Relaxed structures: Ba2TlNbO6

One point defect at a time was put into Ba2TlNbO6: Nb vacancy; Ba vacancy. The perfect cell has 40 atoms. Its lattice was held, and the atoms relaxed.

Ba2TlNbO6 (R-3), relaxed in r2SCAN+rVV10:
{"group": "R-3", "cell": {"a": 5.952, "c": 14.493}, "sites": [["Ba", "6c", 0, 0, 0.2501], ["Nb", "3b", 0, 0, 0.5], ["O", "18f", 0.0208, 0.5451, 0.2454], ["Tl", "3a", 0, 0, 0]]}

A neutral Nb vacancy in Ba2TlNbO6 (R-3), 40-atom cell, relaxed in r2SCAN:
{"group": "R-3", "cell": {"a": 11.942, "c": 14.538}, "sites": [["Ba", "6c", 0, 0, 0.2602], ["Ba", "18f", 0.0167, 0.5091, 0.2464], ["Nb", "9d", 0, 0.5, 0.5], ["O", "18f", 0.0045, 0.2358, 0.7614], ["O", "18f", 0.0183, 0.7427, 0.7476], ["O", "18f", 0.064, 0.8857, 0.9102], ["O", "18f", 0.0834, 0.1739, 0.4135], ["Tl", "3a", 0, 0, 0], ["Tl", "9e", 0, 0.5, 0]]}

A neutral Nb vacancy in Ba2TlNbO6 (R-3), 40-atom cell, relaxed in PBEsol:
{"group": "R-3", "cell": {"a": 11.896, "c": 14.42}, "sites": [["Ba", "6c", 0, 0, 0.261], ["Ba", "18f", 0.0188, 0.5096, 0.2462], ["Nb", "9d", 0, 0.5, 0.5], ["O", "18f", 0.004, 0.2309, 0.7625], ["O", "18f", 0.0209, 0.7392, 0.7456], ["O", "18f", 0.0578, 0.8797, 0.9097], ["O", "18f", 0.0817, 0.173, 0.4145], ["Tl", "3a", 0, 0, 0], ["Tl", "9e", 0, 0.5, 0]]}

A neutral Nb vacancy in Ba2TlNbO6 (R-3), 40-atom cell, relaxed in r2SCAN+rVV10:
{"group": "R-3", "cell": {"a": 11.904, "c": 14.493}, "sites": [["Ba", "6c", 0, 0, 0.2598], ["Ba", "18f", 0.0164, 0.509, 0.2465], ["Nb", "9d", 0, 0.5, 0.5], ["O", "18f", 0.0041, 0.236, 0.7612], ["O", "18f", 0.0178, 0.7428, 0.7476], ["O", "18f", 0.0642, 0.8861, 0.9103], ["O", "18f", 0.0833, 0.1732, 0.4137], ["Tl", "3a", 0, 0, 0], ["Tl", "9e", 0, 0.5, 0]]}

A neutral Ba vacancy in Ba2TlNbO6 (R-3), 40-atom cell, spin-polarized, relaxed in r2SCAN:
{"group": "R3", "cell": {"a": 11.942, "c": 14.538}, "sites": [["Ba", "3a", 0, 0, 0.75], ["Ba", "9b", 0.1653, 0.8319, 0.583], ["Ba", "9b", 0.1669, 0.8326, 0.0828], ["Nb", "3a", 0, 0, 0.4978], ["Nb", "9b", 0.1679, 0.3359, 0.8337], ["O", "9b", 0.0078, 0.2432, 0.7551], ["O", "9b", 0.0091, 0.7492, 0.7538], ["O", "9b", 0.0732, 0.3945, 0.912], ["O", "9b", 0.0732, 0.162, 0.4289], ["O", "9b", 0.0801, 0.907, 0.9107], ["O", "9b", 0.0844, 0.6786, 0.9114], ["O", "9b", 0.1563, 0.085, 0.5807], ["O", "9b", 0.1853, 0.0834, 0.0818], ["Tl", "3a", 0, 0, 0.0055], ["Tl", "9b", 0.0062, 0.5026, 0.9982]]}

A neutral Ba vacancy in Ba2TlNbO6 (R-3), 40-atom cell, spin-polarized, relaxed in PBEsol:
{"group": "R3", "cell": {"a": 11.896, "c": 14.42}, "sites": [["Ba", "3a", 0, 0, 0.7503], ["Ba", "9b", 0.1637, 0.8302, 0.5833], ["Ba", "9b", 0.1664, 0.8324, 0.083], ["Nb", "3a", 0, 0, 0.4987], ["Nb", "9b", 0.1675, 0.3353, 0.8338], ["O", "9b", 0.0083, 0.2346, 0.755], ["O", "9b", 0.0094, 0.7401, 0.7529], ["O", "9b", 0.063, 0.1618, 0.4297], ["O", "9b", 0.067, 0.3875, 0.9124], ["O", "9b", 0.0718, 0.8985, 0.9102], ["O", "9b", 0.0918, 0.678, 0.9106], ["O", "9b", 0.1557, 0.0934, 0.5816], ["O", "9b", 0.1867, 0.074, 0.0806], ["Tl", "3a", 0, 0, 0.006], ["Tl", "9b", 0.0065, 0.502, 0.9985]]}

A neutral Ba vacancy in Ba2TlNbO6 (R-3), 40-atom cell, spin-polarized, relaxed in r2SCAN+rVV10:
{"group": "R3", "cell": {"a": 11.904, "c": 14.493}, "sites": [["Ba", "3a", 0, 0, 0.75], ["Ba", "9b", 0.1652, 0.8318, 0.5831], ["Ba", "9b", 0.1666, 0.8326, 0.083], ["Nb", "3a", 0, 0, 0.4978], ["Nb", "9b", 0.1678, 0.3359, 0.8338], ["O", "9b", 0.0078, 0.2429, 0.7548], ["O", "9b", 0.0088, 0.7489, 0.7537], ["O", "9b", 0.0728, 0.3944, 0.912], ["O", "9b", 0.0728, 0.1623, 0.4288], ["O", "9b", 0.0798, 0.9068, 0.9108], ["O", "9b", 0.0846, 0.6782, 0.9114], ["O", "9b", 0.1564, 0.0854, 0.5809], ["O", "9b", 0.1851, 0.0831, 0.0816], ["Tl", "3a", 0, 0, 0.0054], ["Tl", "9b", 0.0062, 0.5025, 0.9983]]}
